Relaxed structures: Pnma YF3(101) on C2/c GdNbO4(010)

1 cell of YF3(101) on 2 of GdNbO4(010), with [010] along [100]; the film is strained by +4.6% and −1.8% in the plane and −0.6% along its normal. The learned potential PET-MAD placed the film on the substrate, for up to three pairs of terminations. DFT then relaxed up to 6 Å on each side of the interface, with the rest of the substrate held and the rest of the film rigid, and the same atoms of each slab alone.

The strained slab of Pnma YF3(101) alone (72 F and 24 Y atoms), relaxed in r2SCAN+rVV10:
96
Lattice="-4.6972 5.3099 0 -5.4927 -5.3099 0 0 0 35.84" pbc="T T F"
F -4.787 2.084 7.107
F -7.582 -0.616 7.627
F -7.808 2.112 7.83
F -4.892 -0.997 7.899
Y -3.556 3.325 8.404
Y -6.093 0.823 8.53
F -5.386 -5.167 8.616
F -7.054 -3.223 8.605
Y -4.798 -2.804 9.143
F -5.718 3.253 9.15
F -3.806 1.127 9.201
Y -1.86 0.031 9.764
F -6.197 -1.017 10.018
F -7.914 0.932 10.016
F -3.458 -1.485 10.368
F -3.28 3.595 10.558
F -5.905 -3.874 10.927
F -5.646 1.298 11.218
F -1.222 -1.171 11.574
F -2.921 0.772 11.602
Y -7.203 -0.187 11.861
F -3.57 -3.408 12.403
F -5.297 -1.468 12.413
Y -4.267 2.631 12.354
F -7.553 -2.364 12.725
F -9.303 -0.391 12.719
Y -3.118 -1.168 12.83
Y -5.641 -3.609 13.266
F -4.419 0.7 13.585
F -6.155 2.662 13.597
F -1.717 0.187 13.984
F -6.966 0.042 14.126
F -4.16 -2.184 14.595
F -3.916 2.979 14.737
F -4.972 -4.803 15.124
F -6.708 -2.843 15.136
Y -5.485 1.467 15.454
Y -8.015 -0.988 15.894
F -1.821 -1.733 15.973
F -3.565 0.227 15.976
F -5.823 -0.684 16.309
F -7.563 1.274 16.311
Y -1.371 0.527 16.39
Y -3.9 -1.926 16.829
F -2.677 2.383 17.148
F -4.414 4.345 17.16
F -5.469 -3.439 17.547
F -5.225 1.725 17.689
F -2.418 -0.501 18.158
F -7.667 -0.648 18.3
F -3.231 -3.12 18.688
F -4.967 -1.16 18.699
Y -3.744 3.15 19.017
F -0.08 -0.05 19.537
Y -6.274 0.695 19.457
F -1.824 1.91 19.539
F -4.081 0.999 19.872
F -5.822 2.958 19.874
Y -5.122 -3.099 19.953
Y -2.159 -0.243 20.393
F -6.429 -1.244 20.711
F -8.165 0.718 20.723
F -3.728 -1.756 21.11
F -3.483 3.409 21.252
F -6.17 -4.127 21.721
F -5.926 1.036 21.864
F -1.49 -1.436 22.251
F -3.225 0.523 22.263
Y -7.496 -0.476 22.58
Y -4.532 2.379 23.02
F -3.831 -3.676 23.1
F -5.575 -1.717 23.102
F -7.838 -2.615 23.439
Y -3.376 -1.406 23.497
F -9.564 -0.674 23.45
Y -5.934 -3.897 23.99
F -4.72 0.446 24.252
F -6.424 2.393 24.278
F -1.997 -0.07 24.623
F -7.234 -0.205 24.924
F -4.374 -2.386 25.284
F -4.186 2.704 25.484
F -5.23 -5.021 25.843
F -6.946 -3.073 25.843
Y -5.786 1.193 26.095
Y -8.345 -1.279 26.71
F -3.834 0.099 26.661
F -6.624 3.288 26.709
F -6.081 -0.854 27.245
F -7.748 1.091 27.248
Y -1.552 0.41 27.343
Y -4.091 -2.1 27.441
F -2.758 2.232 27.967
F -4.527 4.427 28.038
F -5.552 -3.457 28.26
F -2.871 -0.867 28.775
